Relaxed surfaces of Ba3HgNb2O9 (P-3m1)

Miller indices refer to the conventional cell with roughly a = 5.9 Å, c = 7.3 Å. A slab's termination, or an adsorbate's site, needn't be the most stable one. Unless it was free, the lattice is the bulk crystal's, which may come from another functional.

A (10-12) slab (12 Ba, 4 Hg, 8 Nb and 36 O atoms), relaxed in r2SCAN with the first 22 atoms held:
60
Lattice="5.9167 0 0 0 12.623 0 0 0 27.7669" pbc="T T F"
O 1.381 9.05 11.772
O 4.535 9.05 11.772
Ba 0 4.303 12.388
O 2.958 4.303 12.388
Hg 2.958 10.615 12.388
O 1.381 12.179 13.003
O 4.535 12.179 13.003
O 0 7.108 13.169
Nb 0 0.814 13.387
Ba 2.958 7.114 13.37
O 1.479 2.223 13.883
O 4.437 2.223 13.883
Nb 2.958 3.632 14.38
Ba 0 9.956 14.396
O 2.958 9.962 14.598
O 1.577 4.891 14.764
O 4.34 4.891 14.764
O 0 0.143 15.379
Ba 2.958 0.143 15.379
Hg 0 6.455 15.379
O 1.577 8.019 15.995
O 4.34 8.019 15.995
O 2.652 10.646 7.581
O 4.669 0.33 8.401
Nb 3.011 12.122 8.548
Ba 5.881 5.678 8.657
O 3.01 5.918 8.659
O 1.599 0.634 9.051
Hg 5.82 2.135 9.269
O 0.043 8.124 9.431
Ba 2.895 8.529 9.398
O 4.404 3.719 9.939
O 1.53 3.781 9.955
O 3.281 11.278 10.19
Nb 2.938 5.026 10.303
Ba 0.016 11.392 10.565
O 1.569 6.349 10.971
O 4.496 6.296 10.956
Ba 2.905 1.682 11.443
Nb 5.894 7.797 11.359
O 5.897 1.463 11.579
O 2.938 2.983 16.188
Ba 5.863 2.765 16.324
Nb 2.936 9.272 16.408
O 4.528 10.721 16.796
O 1.538 10.773 16.811
Ba 2.974 5.677 17.202
Nb 5.897 12.044 17.464
O 0.323 5.791 17.577
O 1.446 0.728 17.828
O 4.488 0.666 17.811
O 3.001 8.945 18.336
Ba 5.854 8.54 18.369
Hg 2.862 2.312 18.497
O 4.557 3.813 18.716
O 0.051 11.151 19.108
Ba 2.923 11.392 19.11
Nb 0.053 4.947 19.219
O 1.71 4.116 19.366
O 5.611 6.424 20.185

A (10-12) slab (12 Ba, 4 Hg, 8 Nb and 36 O atoms), relaxed in r2SCAN with the first 27 atoms held:
60
Lattice="5.9167 0 0 0 12.623 0 0 0 29.7326" pbc="T T F"
O 1.577 8.019 12.49
O 4.34 8.019 12.49
O 2.958 2.948 12.656
Ba 0 2.954 12.857
Nb 2.958 9.277 12.874
O 1.479 10.686 13.37
O 4.437 10.686 13.37
Ba 2.958 5.796 13.883
Nb 0 12.095 13.867
O 0 5.802 14.085
O 1.381 0.731 14.251
O 4.535 0.731 14.251
Hg 2.958 2.295 14.866
Ba 0 8.606 14.866
O 2.958 8.606 14.866
O 1.381 3.859 15.482
O 4.535 3.859 15.482
O 0 11.411 15.648
Ba 2.958 11.417 15.849
Nb 0 5.117 15.866
O 1.479 6.526 16.362
O 4.437 6.526 16.362
Ba 0 1.636 16.875
Nb 2.958 7.936 16.859
O 2.958 1.642 17.077
O 1.577 9.194 17.242
O 4.34 9.194 17.242
Ba 2.958 1.418 8.215
O 0 1.71 8.165
O 2.958 3.837 8.932
Hg 2.958 10.539 8.921
Ba 0 4.118 9.09
O 1.423 12.182 9.449
O 4.494 12.182 9.449
Nb 0 0.806 9.839
O 1.434 2.144 10.482
O 4.483 2.144 10.482
Nb 2.958 3.722 10.867
Ba 0 10.092 11.069
O 2.958 10.072 11.107
O 1.484 4.876 11.204
O 4.433 4.876 11.204
O 0 0.012 11.849
Ba 2.958 0.198 11.941
Hg 0 6.51 11.89
O 0 4.406 17.783
Ba 2.958 4.51 17.908
Hg 0 10.689 17.941
O 1.565 12.244 18.334
O 4.352 12.244 18.334
O 2.958 7.131 18.53
Nb 2.958 0.893 18.728
Ba 0 6.913 18.856
O 1.583 2.164 19.476
O 4.333 2.164 19.476
Nb 0 3.601 20.049
O 1.404 4.848 20.156
O 4.513 4.848 20.156
Ba 2.958 3.38 21.554
O 0 3.032 21.767

A (01-11) slab (18 Ba, 6 Hg, 12 Nb and 54 O atoms), relaxed in r2SCAN with the first 36 atoms held:
90
Lattice="9.4513 0 0 3.7039 11.2387 0 0 0 28.4214" pbc="T T F"
O 4.63 0.032 12.107
O 5.556 2.841 12.107
Hg 10.282 2.841 12.107
O 6.482 5.651 12.107
O 7.408 8.461 12.107
Hg 12.133 8.461 12.107
O 2.919 2.153 12.795
Ba 3.654 5.025 12.798
O 4.771 7.772 12.795
Ba 5.506 10.645 12.798
Nb 4.6 1.599 13.508
Nb 6.452 7.218 13.508
O 9.179 1.544 13.661
O 10.167 4.539 13.661
O 11.031 7.163 13.661
O 12.019 10.159 13.661
O 6.482 0.979 14.211
Ba 7.408 3.788 14.211
O 8.334 6.598 14.211
Ba 9.26 9.408 14.211
O 3.784 0.413 14.76
O 4.649 3.037 14.76
O 5.636 6.032 14.76
O 6.501 8.657 14.76
Nb 8.364 0.358 14.913
Nb 10.216 5.978 14.913
Ba 1.711 2.551 15.623
O 2.445 5.424 15.626
Ba 3.563 8.17 15.623
O 4.297 11.043 15.626
O 8.334 1.926 16.314
Hg 4.534 4.735 16.314
O 9.26 4.735 16.314
O 10.186 7.545 16.314
Hg 6.386 10.355 16.314
O 11.112 10.355 16.314
O 4.966 9.656 8.105
O 8.888 0.624 8.18
O 2.617 3.672 8.251
Hg 6.953 0.294 8.483
Ba 10.668 8.199 8.476
Ba 9.244 3.29 8.676
O 10.33 5.798 8.84
O 3.312 6.91 8.929
O 8.901 10.97 9.241
Nb 2.64 5.166 9.297
Nb 4.545 10.874 9.343
O 6.511 2.537 9.501
O 7.322 5.247 9.459
O 8.233 8.255 9.465
Ba 5.708 7.417 9.635
O 1.204 1.456 10.02
Ba 3.788 1.899 9.971
O 4.576 4.696 10.192
O 6.37 10.362 10.303
Nb 6.44 4.086 10.591
Nb 8.241 9.644 10.676
O 3.502 10.094 10.665
O 1.935 4.709 11.002
O 10.088 9.179 11.201
O 8.223 3.501 11.41
Ba 9.128 6.165 11.381
Ba 7.385 0.774 11.634
Ba 5.582 1.195 16.783
Ba 7.543 6.961 17.038
O 8.412 9.644 17.023
O 6.514 3.944 17.222
O 3.043 1.344 17.612
O 4.712 6.677 17.55
Nb 8.414 3.596 17.794
Nb 10.234 9.128 17.8
O 10.295 2.99 18.202
O 12.124 8.574 18.174
Ba 9.116 0.179 18.476
O 5.248 9.668 18.497
Ba 11.037 5.837 18.776
O 8.371 5.055 18.898
O 10.163 10.675 18.892
Nb 4.547 7.902 18.972
O 9.399 7.968 18.977
Nb 2.553 2.165 19.236
O 7.713 2.339 19.223
O 3.292 3.895 19.475
O 6.28 7.476 19.634
Ba 7.534 9.814 19.756
Hg 5.965 1.691 19.941
Ba 5.692 4.989 19.855
O 1.416 1.194 20.232
O 4.081 1.227 20.311
O 3.655 6.957 20.259

A (0001) slab (12 Ba, 4 Hg, 8 Nb and 36 O atoms), relaxed in r2SCAN with the first 22 atoms held:
60
Lattice="5.9167 0 0 0 10.2479 0 0 0 30.5403" pbc="T T F"
Nb 0 3.416 12.811
Nb 2.958 8.54 12.811
O 0 1.821 13.857
O 1.381 4.214 13.857
O 4.535 4.214 13.857
O 2.958 6.945 13.857
O 1.577 9.338 13.857
O 4.34 9.338 13.857
Ba 2.958 1.708 14.024
Ba 0 6.832 14.024
Hg 0 0 15.27
Hg 2.958 5.124 15.27
Ba 0 3.416 16.516
Ba 2.958 8.54 16.516
O 1.577 0.91 16.683
O 4.34 0.91 16.683
O 2.958 3.303 16.683
O 1.381 6.034 16.683
O 4.535 6.034 16.683
O 0 8.427 16.683
Nb 2.958 1.708 17.729
Nb 0 6.832 17.729
Hg 0 10.246 8.141
O 1.562 0.962 9.218
O 4.354 0.962 9.218
Ba 0 3.556 9.26
O 0 8.435 9.254
O 2.958 3.371 9.404
O 1.408 5.999 9.386
O 4.509 5.999 9.386
Ba 2.958 8.331 9.364
Nb 2.958 1.789 10.289
Nb 0 6.763 10.289
Ba 2.958 5.136 11.534
O 2.958 10.194 11.53
O 1.468 2.523 11.561
O 4.449 2.523 11.561
O 0 5.085 11.575
O 1.486 7.705 11.583
O 4.43 7.705 11.583
Ba 0 10.225 11.657
Ba 2.958 5.147 18.883
O 2.958 0.039 18.966
O 1.49 2.601 18.979
O 4.426 2.601 18.979
O 0 5.178 19.01
O 1.472 7.667 18.957
O 4.445 7.667 18.957
Ba 0 10.235 19.007
Nb 0 3.335 20.251
Nb 2.958 8.609 20.251
O 0 1.753 21.136
Ba 0 7.041 21.176
O 1.551 9.373 21.154
O 4.366 9.373 21.154
Ba 2.958 1.568 21.28
O 1.396 4.162 21.323
O 4.521 4.162 21.323
O 2.958 6.937 21.287
Hg 2.958 5.126 22.4

A (01-12) slab (12 Ba, 4 Hg, 8 Nb and 36 O atoms), relaxed in r2SCAN with the first 24 atoms held:
60
Lattice="5.9167 0 0 0 12.623 0 0 0 27.7669" pbc="T T F"
O 2.958 4.312 12.303
Hg 2.958 2.008 12.388
Ba 0 4.122 12.373
Nb 2.958 6.217 12.386
Ba 0 8.32 12.388
O 2.958 8.32 12.388
Nb 2.958 10.422 12.39
Ba 0 12.517 12.402
O 2.958 12.328 12.472
O 1.577 6.254 13.7
O 4.34 6.254 13.7
O 1.479 10.4 13.883
O 4.437 10.4 13.883
O 1.381 1.922 14.066
O 4.535 1.922 14.066
O 0 8.472 15.295
Nb 0 1.959 15.381
Ba 2.958 4.054 15.394
Hg 0 6.168 15.379
Ba 2.958 8.282 15.365
Nb 0 10.377 15.377
O 0 12.48 15.379
Ba 2.958 12.48 15.379
O 0 3.865 15.464
O 1.327 1.95 8.156
O 4.448 6.226 8.219
O 1.428 6.289 8.198
Ba 2.915 4.327 9.119
Nb 5.904 6.361 9.286
Hg 5.87 10.453 9.312
Nb 0.082 2.161 9.448
O 5.734 12.509 9.431
Ba 2.944 8.154 9.5
O 5.892 8.358 9.465
Ba 2.851 12.561 9.475
O 0.035 4.111 9.585
O 4.092 2.047 9.706
O 1.472 6.317 10.943
O 4.406 6.323 10.941
O 1.002 1.917 11.057
O 1.589 10.421 11.057
O 4.307 10.368 11.069
O 3.96 6.259 16.71
O 1.348 10.432 16.698
O 4.547 10.379 16.709
O 1.448 1.853 16.826
O 4.43 1.859 16.824
O 1.133 6.129 18.061
O 2.994 4.065 18.182
Ba 5.902 0.023 18.267
Nb 3.041 6.015 18.319
Ba 5.809 8.238 18.292
O 2.776 8.291 18.336
O 2.934 12.441 18.302
Nb 2.946 1.816 18.481
Hg 2.911 10.347 18.454
Ba 5.873 3.849 18.648
O 1.489 1.95 19.548
O 4.386 1.888 19.569
O 4.286 6.226 19.611

A (11-22) slab (15 Ba, 5 Hg, 10 Nb and 45 O atoms), relaxed in r2SCAN with the first 27 atoms held:
75
Lattice="9.4513 0 0 0 10.2479 0 0 0 27.1823" pbc="T T F"
O 2.969 2.562 11.553
O 2.969 7.686 11.553
O 5.667 3.303 11.822
Nb 1.087 3.416 11.939
Ba 5.797 8.54 11.926
O 8.858 4.214 12.361
O 8.736 9.338 12.514
Ba 2.043 0 12.706
O 2.043 5.124 12.706
Hg 6.769 5.124 12.706
O 4.802 0.91 12.899
O 4.68 6.034 13.051
Ba 7.741 1.708 13.486
Nb 2.999 6.832 13.474
O 7.871 6.945 13.591
O 1.117 2.562 13.86
O 1.117 7.686 13.86
O 3.815 8.427 14.129
Ba 3.945 3.416 14.233
Nb 8.687 8.54 14.246
O 7.006 9.338 14.668
O 6.884 4.214 14.821
O 0.191 0 15.013
Hg 4.917 0 15.013
Ba 0.191 5.124 15.013
O 2.95 6.034 15.206
O 2.828 0.91 15.358
O 7.213 8.249 7.871
Ba 5.826 0.099 8.032
O 3.119 9.724 8.037
O 8.177 1.28 8.201
O 8.312 5.623 8.281
Hg 0.732 6.276 8.252
O 5.618 5.357 8.413
O 2.58 6.844 8.667
Nb 6.72 6.739 8.82
Ba 2.151 1.825 9.057
Hg 9.142 10.019 9.055
O 4.608 2.354 9.304
O 4.952 7.955 9.455
Nb 3.11 8.621 9.481
Ba 7.702 3.291 9.608
O 1.11 8.887 9.942
O 1.192 4.206 10.187
Ba 3.85 5.096 10.313
O 3.638 10.243 10.58
O 6.409 0.702 10.658
O 7.12 6.64 10.678
Nb 4.874 1.672 11.1
O 0.298 1.825 11.324
Ba 0.217 6.872 11.373
Ba 5.787 6.632 15.572
Nb 1.052 1.684 15.725
O 5.909 1.792 15.939
O 8.755 2.521 16.045
O 8.962 7.526 16.181
Ba 2.069 8.684 16.492
O 1.964 3.416 16.617
Nb 6.747 3.484 16.642
O 5.044 4.191 16.985
O 7.838 5.041 17.247
Ba 7.709 0.125 17.314
Hg 2.834 5.189 17.394
O 1.126 1.004 17.514
Ba 3.944 1.828 17.795
O 3.687 7.029 17.953
Nb 8.677 6.958 17.978
O 4.875 9.697 18.009
O 7.135 2.486 18.261
O 6.711 7.362 18.273
O 0.614 5.855 18.512
Ba 0.015 3.336 18.633
O 9.179 8.537 18.672
Nb 5.017 8.037 18.865
O 4.837 8.161 20.587
